Relaxed point defects in Y2MoO6 (C2/c)

Each is one defect in a periodic cell, named by the atoms that it adds and removes. Nearby atoms may have rearranged, and its site needn't be the most stable one. Unless it was free, the lattice is the bulk crystal's, which may come from another functional.

One O vacancy (Mo8O47Y16, charge +2), loosely relaxed in r2SCAN:
71
Lattice="6.4942 5.5163 5.0859 -6.4942 5.5163 -5.0859 -3.3938 0 10.1535" pbc="T T T"
Y -4.415 4.212 -3.164
O -5.981 5.456 -2.148
O -3.223 5.983 -1.892
O -3.338 3.211 -1.172
O -1.737 7.946 -0.718
O -1.049 2.56 -0.462
Y -5.039 6.549 -0.444
O -1.343 5.121 0.052
Mo -2.551 3.858 0.342
O -6.753 5.656 0.426
O -4.004 4.856 0.783
Y -0.465 1.085 1.149
Y -0.477 6.993 1.276
O -4.18 7.783 1.325
O -2.069 3.033 1.92
Y -6.062 4.156 1.971
Mo 1.78 4.068 2.092
O -1.898 8.431 2.132
O 0.33 5.043 2.445
O -2.204 5.889 2.651
O -7.651 5.267 2.929
Mo -3.492 7.098 2.887
O -4.92 6.079 3.239
O 0.674 7.944 3.212
O 1.833 3.039 3.528
Y -1.231 9.83 3.822
O -5.023 3.218 3.871
Y -1.375 4.135 3.932
O 2.342 5.976 4.323
Y -6.918 6.746 4.438
O -3.196 7.954 4.445
O -2.726 2.594 4.665
O 5.124 5.286 4.689
Mo 0.975 7.066 4.769
O -0.342 5.883 5.031
O -3.025 5.145 5.167
Mo -4.345 3.931 5.397
O -8.523 5.658 5.446
O -0.596 8.401 5.53
O -0.196 3.09 5.72
Y 3.51 4.238 5.736
O -5.783 4.926 5.761
Y -2.08 1.148 6.35
O 1.768 7.742 6.267
Y -2.097 6.992 6.38
O -5.947 7.77 6.4
O -4.085 3.049 6.938
O 1.535 4.938 6.946
O 4.272 5.678 7.206
O -3.613 8.377 7.209
Mo 0.095 3.929 7.303
O -1.195 5.137 7.576
O -3.861 5.85 7.706
Mo -5.202 7.033 7.885
O -1.493 2.574 8.042
Y 2.704 6.76 8.267
O -1.044 7.879 8.325
O 0.813 3.216 8.821
Y -2.971 4.003 8.84
Y -2.952 9.804 8.862
O 0.71 6.064 9.517
O 3.485 5.295 9.765
Mo -0.762 7.011 9.881
O -1.988 5.727 10.226
O -2.404 8.354 10.561
Y 1.899 4.183 10.754
O -2.048 3.02 10.879
O -0.089 7.765 11.385
O -0.063 4.915 12.07
O 2.612 5.684 12.295
Y 1.007 6.77 13.262

One O vacancy (Mo8O47Y16, charge +1, atomic moments summing to 0.9 μB), loosely relaxed in r2SCAN:
71
Lattice="6.4942 5.5163 5.0859 -6.4942 5.5163 -5.0859 -3.3938 0 10.1535" pbc="T T T"
Y -4.423 4.183 -3.148
O -5.986 5.45 -2.15
O -3.222 5.983 -1.919
O -3.392 3.185 -1.197
O -1.748 7.952 -0.73
O -1.017 2.516 -0.482
Y -5.017 6.518 -0.424
O -1.301 5.092 0.064
Mo -2.58 3.788 0.366
O -6.785 5.677 0.411
O -4.069 4.892 0.796
Y -0.481 1.085 1.153
Y -0.51 6.943 1.23
O -4.211 7.814 1.342
Y -6.012 4.186 1.945
O -1.994 3.016 2.002
Mo 1.796 4.063 2.108
O -1.908 8.42 2.112
O 0.347 5.031 2.46
O -2.21 5.892 2.663
O -7.645 5.268 2.927
Mo -3.495 7.1 2.88
O 0.638 7.928 3.172
O -4.927 6.098 3.254
O 1.85 3.041 3.557
Y -1.24 9.827 3.81
O -5.016 3.227 3.868
Y -1.374 4.134 3.926
O 2.35 5.953 4.316
Y -6.93 6.751 4.441
O -3.187 7.959 4.439
O -2.738 2.602 4.699
O 5.122 5.269 4.689
Mo 0.991 7.091 4.747
O -0.335 5.9 5.022
O -3.035 5.159 5.174
Mo -4.342 3.941 5.399
O -8.527 5.652 5.451
O -0.576 8.421 5.523
O -0.199 3.105 5.72
Y 3.492 4.239 5.723
O -5.785 4.926 5.756
O 1.794 7.741 6.264
Y -2.087 1.153 6.36
Y -2.079 7 6.369
O -5.93 7.765 6.385
O -4.093 3.069 6.944
O 1.526 4.951 6.96
O 4.264 5.662 7.204
O -3.602 8.387 7.202
Mo 0.087 3.936 7.308
O -1.202 5.141 7.576
O -3.845 5.865 7.695
Mo -5.201 7.026 7.881
O -1.495 2.581 8.049
Y 2.728 6.786 8.258
O -1.033 7.873 8.311
O 0.806 3.225 8.83
Y -3.014 4.019 8.87
Y -2.949 9.807 8.861
O 0.723 6.069 9.512
O 3.483 5.3 9.763
Mo -0.757 7.012 9.873
O -1.965 5.72 10.23
O -2.408 8.336 10.544
Y 1.897 4.191 10.754
O -2.04 3.011 10.899
O -0.077 7.772 11.369
O -0.051 4.905 12.068
O 2.606 5.69 12.299
Y 0.987 6.786 13.286

One Y vacancy (Mo8O48Y15, charge -3), loosely relaxed in r2SCAN:
71
Lattice="6.4942 5.5163 5.0859 -6.4942 5.5163 -5.0859 -3.3938 0 10.1535" pbc="T T T"
Y -4.382 4.174 -3.182
O -5.961 5.309 -2.173
O -3.236 6.124 -1.852
O -3.241 3.297 -1.295
O -1.586 8.105 -0.786
Y -5.217 6.795 -0.62
O -1.011 2.565 -0.434
O -1.357 5.127 0.014
Mo -2.623 3.975 0.283
O -6.823 5.732 0.389
O -4.13 4.9 0.633
O -4.232 7.71 1.25
Y -0.423 1.196 1.267
O -2.333 3.079 1.845
Y -6.079 4.238 1.932
Mo 1.779 3.978 2.25
O -2.168 8.486 2.317
O 0.512 5.127 2.52
O -2.346 5.764 2.659
Mo -3.449 7.102 2.839
O -7.699 5.288 2.923
O 0.165 2.565 2.968
O -5.033 6.167 3.19
O 0.743 8.106 3.32
O -4.991 3.321 3.828
O 2.397 3.297 3.826
Y -1.273 4.033 3.76
Y -1.232 9.849 3.801
O 2.391 6.122 4.385
Y -6.909 6.794 4.448
O -3.329 7.821 4.524
O -2.743 2.578 4.643
O 5.117 5.309 4.706
Mo 0.927 7.101 4.749
O -0.405 5.903 4.953
O -3.024 5.123 5.2
Mo -4.325 3.948 5.403
O -8.517 5.731 5.467
O -0.678 8.459 5.5
O -0.23 3.077 5.734
Y 3.538 4.171 5.715
O -5.775 4.928 5.802
Y -2.12 1.183 6.343
Y -2.121 7.019 6.341
O 1.624 7.766 6.31
O -5.865 7.77 6.378
O 1.536 4.923 6.884
O -4.008 3.08 6.955
O 4.278 5.729 7.218
O -3.56 8.46 7.186
Mo 0.083 3.949 7.285
O -1.218 5.125 7.486
O -3.835 5.904 7.733
Mo -5.166 7.104 7.938
O -1.497 2.579 8.044
Y 2.671 6.794 8.238
O -0.913 7.823 8.16
O 0.749 3.322 8.86
Y -2.968 4.035 8.927
Y -3.006 9.85 8.885
O 0.793 6.165 9.491
O 3.461 5.287 9.764
Mo -0.789 7.105 9.845
O -1.893 5.768 10.027
O -2.069 8.488 10.371
O -1.906 3.082 10.842
Y 1.84 4.239 10.753
O 0 7.716 11.431
O -0.109 4.905 12.053
O 2.584 5.731 12.296
Y 0.979 6.796 13.305

One interstitial O atom (Mo8O49Y16, charge -2), loosely relaxed in r2SCAN:
73
Lattice="6.4942 5.5163 5.0859 -6.4942 5.5163 -5.0859 -3.3938 0 10.1535" pbc="T T T"
Y -4.419 4.174 -3.089
O -5.969 5.384 -2.15
O -3.247 6.111 -1.896
O -2.847 3.499 -1.452
O -1.503 7.873 -0.709
Y -5.289 6.87 -0.595
O -4.772 3.642 0.099
O -1.22 5.06 0.106
Mo -2.859 4.211 0.231
O -6.818 5.732 0.399
O -3.703 5.748 0.738
Y -0.386 1.156 1.224
Y -0.441 6.968 1.288
O -4.438 7.992 1.534
O -2.548 3.191 1.683
Y -6.127 4.136 1.928
O -1.966 8.402 2.045
Mo 1.805 3.95 2.234
O 0.568 5.194 2.464
O -2.076 5.916 2.7
Mo -3.525 7.01 2.786
O 0.169 2.642 2.881
O -7.697 5.284 2.924
O -4.943 5.964 3.196
O 0.598 8.022 3.179
O 2.425 3.313 3.839
Y -1.259 4.074 3.783
Y -1.209 9.83 3.769
O -5.046 3.228 3.894
Y -6.937 6.759 4.443
O -3.32 7.818 4.36
O 2.471 6.372 4.497
O -2.697 2.579 4.576
O 5.117 5.21 4.678
O -0.335 5.984 4.909
Mo 0.963 7.265 4.876
O -2.991 5.123 5.147
Mo -4.313 3.941 5.379
O -8.479 5.641 5.478
O -0.843 8.494 5.515
O -0.199 3.143 5.661
Y 3.499 4.258 5.724
O -5.753 4.911 5.792
Y -2.129 1.156 6.32
Y -2.069 6.935 6.34
O -5.841 7.713 6.361
O 1.153 7.4 6.703
O -3.999 2.99 6.867
O 1.577 4.923 6.98
O 4.296 5.738 7.212
O -3.578 8.357 7.188
Mo 0.154 3.898 7.293
O -1.132 5.123 7.512
O -3.851 5.779 7.664
Mo -5.136 7.007 7.89
O -1.434 2.543 7.966
Y 2.678 6.762 8.245
O -1.07 7.934 8.327
O 0.709 3.299 8.929
Y -2.953 3.954 8.883
Y -2.961 9.785 8.883
O 0.715 6.097 9.521
O -4.083 2.325 9.574
O 3.44 5.238 9.734
Mo -0.76 7.051 9.875
O -2.012 5.813 10.085
O -2.358 8.387 10.585
O -1.795 3.068 10.829
Y 1.857 4.174 10.77
O -0.096 7.72 11.435
O -0.102 4.889 12.055
O 2.604 5.648 12.279
Y 1.078 6.804 13.318

One interstitial Y atom (Mo8O48Y17, charge +3), loosely relaxed in r2SCAN:
73
Lattice="6.4942 5.5163 5.0859 -6.4942 5.5163 -5.0859 -3.3938 0 10.1535" pbc="T T T"
Y -4.408 4.076 -3.155
O -5.955 5.212 -2.141
O -3.204 6.016 -2.041
O -3.384 3.206 -1.24
Y -5.021 6.671 -0.86
O -1.528 7.847 -0.65
O -1.105 2.535 -0.449
O -1.385 5.091 0.048
Mo -2.671 3.89 0.311
O -6.805 5.93 0.375
O -4.084 4.935 0.689
Y -0.385 6.906 1.207
Y -0.474 1.187 1.269
O -4.178 7.703 1.295
O -2.304 3.061 1.889
Y -6.089 4.032 1.954
Y -6.247 7.129 2.029
O -1.909 8.392 2.113
Mo 1.792 3.911 2.208
O 0.501 5.106 2.476
O -2.065 5.845 2.649
O -7.563 5.404 2.919
Mo -3.253 7.132 2.853
O 0.237 2.548 3.009
O 0.666 7.873 3.132
O -4.783 6.178 3.293
O 2.566 3.206 3.697
O -4.96 3.273 3.795
Y -1.184 4.021 3.849
Y -1.293 9.901 3.825
O 2.378 6.011 4.327
O -3.152 8.023 4.408
O -2.684 2.653 4.665
O 5.116 5.26 4.667
Mo 0.99 7.082 4.712
Y -7.115 6.777 4.801
O -3.031 5.194 5.15
O -0.332 5.935 5.069
Mo -4.324 3.996 5.343
O -8.623 5.585 5.508
O -0.625 8.477 5.47
Y 3.541 4.218 5.646
O -5.823 4.896 5.709
O -0.065 3.505 5.947
O 1.766 7.87 6.16
Y -2.524 1.219 6.32
Y -2.149 7.061 6.308
O -5.875 7.807 6.35
O -4.07 3.036 6.876
O 1.7 5.323 6.855
O 4.322 5.669 7.223
O -3.638 8.409 7.201
Mo 0.214 4.542 7.395
O -1.359 5.343 7.597
O -3.908 5.84 7.648
Mo -5.14 7.075 7.894
O -1.568 2.492 8.084
Y 2.81 6.905 8.16
O -1.032 8.009 8.247
O 0.8 3.401 8.65
Y -3.025 3.954 8.857
Y -2.96 9.822 8.869
O 0.608 5.996 9.209
O 3.373 5.369 9.754
Mo -0.814 7.026 9.773
O -2.095 5.816 10.07
O -2.335 8.347 10.507
Y 1.787 4.199 10.731
O -1.95 2.987 10.829
O -0.025 7.648 11.254
O -0.204 4.912 11.897
O 2.452 5.61 12.305
Y 0.904 6.739 13.329

One interstitial Y atom (Mo8O48Y17, charge +2, atomic moments summing to 0.9 μB), loosely relaxed in r2SCAN:
73
Lattice="6.4942 5.5163 5.0859 -6.4942 5.5163 -5.0859 -3.3938 0 10.1535" pbc="T T T"
Y -4.397 4.091 -3.149
O -5.937 5.214 -2.124
O -3.214 6.012 -2.014
O -3.384 3.2 -1.245
Y -5.03 6.684 -0.831
O -1.518 7.842 -0.634
O -1.113 2.538 -0.452
O -1.366 5.09 0.06
Mo -2.649 3.883 0.31
O -6.791 5.943 0.409
O -4.066 4.927 0.676
Y -0.388 6.907 1.225
Y -0.456 1.198 1.263
O -4.151 7.701 1.291
O -2.298 3.054 1.883
Y -6.081 4.096 1.944
O -1.9 8.39 2.129
Mo 1.793 3.907 2.211
O 0.507 5.106 2.495
O -2.048 5.842 2.667
O -7.574 5.399 2.919
Mo -3.265 7.107 2.859
O 0.25 2.546 3.002
O 0.665 7.881 3.133
O -4.796 6.149 3.232
O 2.584 3.207 3.696
O -4.963 3.275 3.775
Y -1.282 9.901 3.823
Y -1.153 4.012 3.922
O 2.387 6.027 4.315
O -3.162 7.993 4.416
O -2.705 2.641 4.66
O 5.123 5.266 4.664
Mo 1.004 7.095 4.719
Y -7.116 6.792 4.776
O -3.04 5.194 5.138
O -0.311 5.96 5.108
Mo -4.324 3.985 5.329
O -8.614 5.587 5.513
O -0.623 8.5 5.473
Y 3.546 4.214 5.666
O -5.826 4.891 5.695
O -0.078 3.518 5.885
O 1.763 7.871 6.174
Y -2.52 1.199 6.313
Y -2.133 7.056 6.331
O -5.903 7.799 6.369
O -4.083 3.031 6.866
O 1.82 5.235 6.852
Y 0.233 1.758 7.118
O 4.37 5.683 7.233
O -3.654 8.402 7.201
Mo 0.227 4.629 7.419
O -1.445 5.294 7.569
O -3.945 5.832 7.641
Mo -5.154 7.076 7.906
O -1.662 2.416 8.112
Y 2.804 6.883 8.137
O -1.052 8.025 8.236
O 0.746 3.373 8.732
Y -3.007 3.961 8.833
Y -2.956 9.831 8.859
O 0.586 6.017 9.134
O 3.37 5.347 9.741
Mo -0.83 7.038 9.765
O -2.103 5.823 10.071
O -2.328 8.35 10.512
Y 1.772 4.166 10.695
O -1.961 2.995 10.829
O -0.01 7.643 11.236
O -0.209 4.91 11.883
O 2.446 5.597 12.288
Y 0.916 6.735 13.322

One interstitial Mo atom (Mo9O48Y16, charge +6), loosely relaxed in r2SCAN:
73
Lattice="6.4942 5.5163 5.0859 -6.4942 5.5163 -5.0859 -3.3938 0 10.1535" pbc="T T T"
Y -4.034 4.25 -3.108
O -6.058 5.053 -2.248
O -3.317 6.041 -1.874
O -3.442 3.244 -1.223
O -1.434 7.803 -0.763
O -1.129 2.608 -0.596
Y -5.208 6.79 -0.525
O -1.421 5.099 0.043
Mo -2.755 3.961 0.3
O -6.822 5.645 0.36
O 0.701 8.726 0.65
O -4.107 5.013 0.769
Y -0.43 1.896 1.262
Y -0.433 6.813 1.26
Mo -0.434 10.09 1.255
O -4.008 7.737 1.365
O -2.274 3.121 1.866
O -1.564 8.726 1.873
Y -6.058 4.188 1.981
Mo 1.896 3.967 2.217
O 0.56 5.103 2.479
O -2.131 5.95 2.612
O -7.675 5.337 2.949
Mo -3.59 6.928 2.911
O 0.268 2.613 3.118
O -5.009 5.966 3.28
O 0.571 7.809 3.284
O 2.586 3.244 3.735
O -5.075 3.111 3.866
Y -1.228 4.075 3.892
Y -1.353 9.684 4.115
O -3.106 7.984 4.27
O 2.452 6.04 4.386
Y -7.042 6.836 4.472
O -2.725 2.645 4.66
O 5.191 5.038 4.758
Mo 0.97 7.032 4.815
O -3.06 5.183 5.038
O -0.285 5.794 5.119
Mo -4.34 3.941 5.304
Y 3.168 4.252 5.626
O -5.835 4.952 5.633
O -8.846 5.723 5.575
O -0.622 8.323 5.651
O -0.065 3.066 5.818
O 1.805 7.856 6.229
Y -2.126 1.204 6.334
Y -2.128 6.872 6.337
O -6.055 7.856 6.437
O -4.19 3.061 6.853
O 1.576 4.957 7.037
O -3.633 8.322 7.024
O 4.582 5.725 7.081
Mo 0.083 3.942 7.369
O -1.195 5.187 7.642
O -3.974 5.791 7.554
Mo -5.226 7.031 7.857
O -1.53 2.647 8.012
Y 2.788 6.832 8.198
O -1.15 7.981 8.407
Y -2.898 9.685 8.556
O 0.826 3.108 8.799
Y -3.03 4.072 8.782
O 0.757 5.963 9.392
O 3.426 5.337 9.721
Mo -0.666 6.919 9.761
O -2.128 5.946 10.066
Y 1.807 4.186 10.688
O -1.981 3.121 10.81
O -0.248 7.735 11.303
O -0.145 5.016 11.901
O 2.571 5.644 12.308
Y 0.957 6.788 13.195

One interstitial Mo atom (Mo9O48Y16, charge +5, atomic moments summing to 0.9 μB), loosely relaxed in r2SCAN:
73
Lattice="6.4942 5.5163 5.0859 -6.4942 5.5163 -5.0859 -3.3938 0 10.1535" pbc="T T T"
Y -4.042 4.258 -3.142
O -6.057 5.039 -2.249
O -3.307 6.041 -1.876
O -3.423 3.244 -1.235
O -1.444 7.802 -0.749
O -1.121 2.599 -0.572
Y -5.208 6.78 -0.547
O -1.399 5.11 0.031
Mo -2.726 3.961 0.287
O -6.827 5.656 0.341
O 0.771 8.71 0.609
O -4.098 5.003 0.742
Y -0.43 1.768 1.261
Y -0.432 6.85 1.258
Mo -0.432 10.058 1.257
O -4.053 7.74 1.354
O -2.268 3.131 1.852
Y -6.048 4.192 1.95
O -1.635 8.711 1.91
Mo 1.864 3.964 2.232
O 0.536 5.113 2.487
O -2.14 5.96 2.601
O -7.65 5.344 2.918
Mo -3.589 6.95 2.901
O 0.26 2.602 3.093
O -4.985 5.965 3.271
O 0.579 7.806 3.268
O 2.563 3.245 3.751
O -5.072 3.121 3.864
Y -1.232 4.069 3.866
Y -1.391 9.709 4.087
O -3.125 7.983 4.292
O 2.443 6.04 4.389
Y -7.046 6.818 4.486
O -2.72 2.638 4.646
O 5.193 5.036 4.763
Mo 0.961 7.032 4.805
O -3.041 5.177 5.044
O -0.299 5.799 5.106
Mo -4.319 3.934 5.303
O -5.799 4.958 5.64
O -8.741 5.742 5.555
O -0.631 8.337 5.623
Y 3.177 4.261 5.66
O -0.097 3.062 5.816
O 1.783 7.845 6.231
Y -2.127 1.204 6.335
Y -2.127 6.886 6.337
O -6.034 7.844 6.436
O -4.159 3.059 6.857
O 1.543 4.96 7.032
O 4.482 5.743 7.112
O -3.622 8.337 7.052
Mo 0.064 3.934 7.37
O -1.214 5.178 7.632
O -3.958 5.797 7.565
Mo -5.216 7.032 7.865
O -1.535 2.639 8.026
Y 2.791 6.818 8.185
O -1.13 7.981 8.383
Y -2.859 9.71 8.585
O 0.821 3.119 8.805
Y -3.025 4.068 8.806
O 0.731 5.963 9.401
O 3.399 5.344 9.753
Mo -0.668 6.945 9.771
O -2.118 5.958 10.071
Y 1.797 4.191 10.721
O -1.987 3.131 10.822
O -0.205 7.737 11.316
O -0.156 5.004 11.928
O 2.574 5.654 12.328
Y 0.956 6.779 13.216

O in place of one Y atom (Mo8O49Y15, charge +1, atomic moments summing to 1.7 μB), loosely relaxed in r2SCAN:
72
Lattice="6.4942 5.5163 5.0859 -6.4942 5.5163 -5.0859 -3.3938 0 10.1535" pbc="T T T"
Y -4.303 4.173 -3.163
O -3.15 5.922 -1.971
O -5.98 5.384 -1.871
O -3.387 3.237 -1.161
O -5.751 6.11 -0.733
O -1.624 7.942 -0.71
O -1.041 2.579 -0.485
O -1.354 5.15 0.056
O -6.675 5.776 0.184
Mo -2.629 3.937 0.35
O -4.04 4.804 0.913
Y -0.514 1.208 1.158
Y -0.461 7.005 1.222
O -4.282 7.83 1.49
O -2.194 3.006 1.876
O -1.898 8.413 2.026
Y -6.022 4.158 2.053
Mo 1.77 4.02 2.17
O 0.46 5.213 2.447
O -2.209 5.875 2.598
O -7.668 5.367 2.816
O 0.162 2.669 2.87
Mo -3.568 7.024 2.871
O 0.626 8.047 3.214
O -4.974 6.022 3.347
O 2.276 3.233 3.68
O -4.998 3.223 3.85
Y -1.494 9.631 3.777
Y -1.268 4.108 3.871
O 2.352 6.086 4.349
O -3.169 7.987 4.385
Y -6.976 6.838 4.483
O -2.728 2.635 4.633
O 5.094 5.296 4.672
Mo 0.964 7.132 4.754
O -0.36 5.97 5.006
O -3.009 5.194 5.158
Mo -4.298 3.974 5.364
Y 3.485 4.143 5.628
O -8.555 5.681 5.561
O -0.628 8.539 5.553
O -5.794 4.885 5.738
O -0.294 3.179 5.814
O 1.665 7.743 6.319
Y -2.207 1.305 6.386
Y -2.112 7.049 6.382
O -5.886 7.763 6.38
O -4.021 3.08 6.902
O 1.578 4.963 6.942
O 4.331 5.638 7.235
O -3.566 8.471 7.182
Mo 0.117 3.998 7.334
O -1.167 5.214 7.589
O -3.83 5.893 7.676
Mo -5.222 7.017 7.9
O -1.54 2.609 8.08
Y 2.748 6.785 8.221
O -1.008 7.981 8.309
O 0.761 3.265 8.887
Y -2.974 4.055 8.871
Y -2.974 9.849 8.855
O 0.719 6.121 9.495
O 3.473 5.334 9.805
Mo -0.751 7.073 9.854
O -2.033 5.864 10.099
O -2.35 8.432 10.563
O -1.896 3.105 10.79
Y 1.836 4.232 10.793
O -0.074 7.772 11.409
O -0.117 4.954 12.014
O 2.58 5.761 12.308
Y 0.962 6.786 13.295

O in place of one Y atom (Mo8O49Y15, charge +3, atomic moments summing to 1.7 μB), loosely relaxed in r2SCAN:
72
Lattice="6.4942 5.5163 5.0859 -6.4942 5.5163 -5.0859 -3.3938 0 10.1535" pbc="T T T"
Y -4.37 4.035 -2.956
O -5.859 5.093 -1.922
O -3.209 5.969 -1.91
O -3.53 3.037 -1.097
O -1.583 7.903 -0.725
O -1.167 2.753 -0.46
Y -5.227 6.601 -0.532
O -1.366 5.22 0.062
Mo -2.556 3.894 0.298
O -4.104 4.906 0.601
O -6.872 5.706 0.696
Y -0.457 6.994 1.258
O -4.224 7.743 1.274
O -0.733 1.338 1.833
Y -5.877 4.156 1.893
O -2.489 3.263 1.957
Mo 1.907 3.985 2.075
O -1.986 8.558 2.067
O 0.429 4.926 2.358
O -2.164 5.979 2.626
O -0.25 2.12 2.844
Mo -3.462 7.162 2.838
O 0.575 7.828 3.141
O -4.92 6.151 3.239
O 2.206 3.097 3.61
O -7.783 5.298 3.602
Y -1.35 4.117 3.805
O -5.075 3.314 3.908
Y -1.221 9.746 3.866
O 2.305 5.932 4.299
O -3.141 8.016 4.409
Y -6.619 7.104 4.508
O -2.781 2.685 4.65
O 4.915 5.179 4.577
Mo 0.996 7.053 4.73
O -8.382 5.632 4.79
O -0.336 5.892 4.977
O -3.036 5.215 5.139
Mo -4.353 4.046 5.421
Y 3.369 4.101 5.502
O -0.561 8.45 5.523
O -0.154 3.159 5.631
O -5.789 5.054 5.798
Y -2.176 1.341 6.268
Y -2.053 7.027 6.34
O 1.659 7.684 6.325
O -5.915 7.863 6.467
O -4.012 3.126 6.94
O 1.644 4.957 6.897
O -3.606 8.372 7.116
Mo 0.153 3.987 7.218
O 4.69 6.129 7.292
O -1.126 5.17 7.517
O -3.825 5.844 7.678
Mo -5.187 6.97 7.888
O -1.348 2.589 7.998
Y 2.639 6.937 8.252
O -1.048 8.008 8.305
O 0.932 3.356 8.79
Y -2.935 4.023 8.901
Y -3.325 9.595 8.892
O 0.72 6.151 9.446
O 3.483 5.407 9.62
Mo -0.737 7.114 9.846
O -2.015 5.884 10.106
O -2.376 8.477 10.612
O -1.793 3.056 10.733
Y 1.958 4.297 10.71
O -0.03 7.779 11.386
O -0.067 4.996 11.976
O 2.712 5.702 12.32
Y 1.013 6.781 13.361

O in place of one Y atom (Mo8O49Y15, charge -1), loosely relaxed in r2SCAN:
72
Lattice="6.4942 5.5163 5.0859 -6.4942 5.5163 -5.0859 -3.3938 0 10.1535" pbc="T T T"
Y -4.448 4.224 -3.077
O -5.969 5.378 -2.114
O -3.271 6.147 -1.865
O -3.208 3.336 -1.302
O -1.636 8.222 -1.008
Y -5.225 6.817 -0.601
O -1.023 2.569 -0.421
O -1.374 5.134 0.026
Mo -2.614 3.97 0.301
O -6.81 5.706 0.41
O 0.636 8.522 0.626
O -4.133 4.893 0.693
Y -0.425 1.168 1.268
O -3.947 7.722 1.319
O -0.405 7.704 1.256
O -1.379 8.614 1.842
O -2.338 3.027 1.854
Y -6.103 4.219 1.949
Mo 1.762 3.967 2.242
O 0.522 5.132 2.513
O -2.293 5.72 2.603
Mo -3.55 6.885 2.849
O -7.728 5.294 2.922
O 0.172 2.566 2.96
O -5.063 6.024 3.261
O 0.787 8.216 3.541
O 2.353 3.332 3.847
Y -1.239 4.024 3.767
O -5.069 3.219 3.898
Y -1.189 9.801 3.852
O -3.045 7.933 4.202
O 2.423 6.146 4.403
Y -7.029 6.799 4.463
O -2.718 2.617 4.664
O 5.126 5.38 4.65
Mo 0.95 7.07 4.844
O -0.41 5.884 4.964
O -3.1 5.193 5.134
Mo -4.363 3.952 5.397
O -8.539 5.631 5.464
Y 3.6 4.231 5.607
O -0.711 8.432 5.636
O -0.124 3.034 5.765
O -5.815 4.896 5.827
Y -2.124 1.169 6.344
Y -2.12 6.96 6.348
O -5.836 7.71 6.268
O 1.591 7.71 6.421
O -4.107 3.043 6.931
O 1.568 4.896 6.871
O -3.534 8.434 7.046
O 4.291 5.635 7.228
Mo 0.119 3.948 7.298
O -1.153 5.182 7.549
O -3.833 5.887 7.728
Mo -5.193 7.073 7.845
O -1.526 2.614 8.028
Y 2.775 6.797 8.232
O -1.181 7.934 8.467
O 0.828 3.213 8.795
Y -3.052 9.801 8.835
Y -3.003 4.025 8.925
O 0.796 6.033 9.43
O 3.478 5.292 9.766
Mo -0.709 6.904 9.851
O -1.949 5.72 10.088
Y 1.849 4.226 10.742
O -1.905 3.026 10.84
O -0.257 7.724 11.381
O -0.113 4.888 12.008
O 2.562 5.71 12.276
Y 0.984 6.824 13.293

O in place of one Y atom (Mo8O49Y15, charge -3), loosely relaxed in r2SCAN:
72
Lattice="6.4942 5.5163 5.0859 -6.4942 5.5163 -5.0859 -3.3938 0 10.1535" pbc="T T T"
Y -4.401 4.124 -3.217
O -5.843 5.392 -2.171
O -3.191 6.17 -1.827
O -3.178 3.344 -1.347
O -1.565 8.207 -0.938
Y -5.156 6.807 -0.606
O -0.996 2.583 -0.442
O -1.334 5.151 0.024
Mo -2.588 3.983 0.262
O -6.769 5.726 0.408
O -4.118 4.861 0.639
Y -0.405 1.22 1.255
O -4.087 7.641 1.285
O -1.259 8.632 1.639
O -2.304 3.072 1.825
Y -6.124 4.157 1.94
Mo 1.774 3.965 2.269
O 0.517 5.132 2.502
O -2.381 5.708 2.673
O -2.252 8.464 2.719
O -7.748 5.234 2.905
Mo -3.608 6.914 2.898
O 0.187 2.571 2.979
O -5.149 5.982 3.184
O 0.822 8.157 3.372
Y -1.266 4.001 3.762
Y -1.079 9.927 3.795
O -5.019 3.239 3.868
O 2.375 3.34 3.882
O 2.408 6.15 4.372
Y -6.976 6.757 4.448
O -3.468 7.663 4.538
O -2.721 2.547 4.651
O 5.106 5.379 4.685
Mo 0.935 7.093 4.762
O -0.398 5.874 4.93
O -3.055 5.073 5.183
Mo -4.352 3.899 5.424
O -8.554 5.682 5.44
O -0.689 8.432 5.47
O -0.15 3.033 5.734
Y 3.605 4.202 5.726
O -5.788 4.9 5.823
Y -2.115 1.133 6.344
Y -2.109 6.97 6.306
O -5.844 7.733 6.309
O 1.613 7.723 6.338
O 1.564 4.903 6.879
O -4.005 3.045 6.971
O -3.508 8.443 7.114
O 4.319 5.755 7.243
Mo 0.112 3.925 7.269
O -1.212 5.079 7.462
O -3.802 5.889 7.715
Mo -5.134 7.105 7.869
O -1.503 2.554 8.039
O -0.85 7.734 8.098
Y 2.69 6.755 8.26
O 0.801 3.217 8.79
Y -2.95 4.035 8.92
Y -3.074 9.823 8.868
O 0.817 6.068 9.479
O 3.51 5.247 9.767
Mo -0.75 7.07 9.802
O -1.868 5.749 10.01
O -2.007 8.463 10.282
Y 1.857 4.214 10.716
O -1.904 3.045 10.855
O 0.035 7.688 11.387
O -0.107 4.861 12.051
O 2.566 5.707 12.271
Y 0.989 6.814 13.282
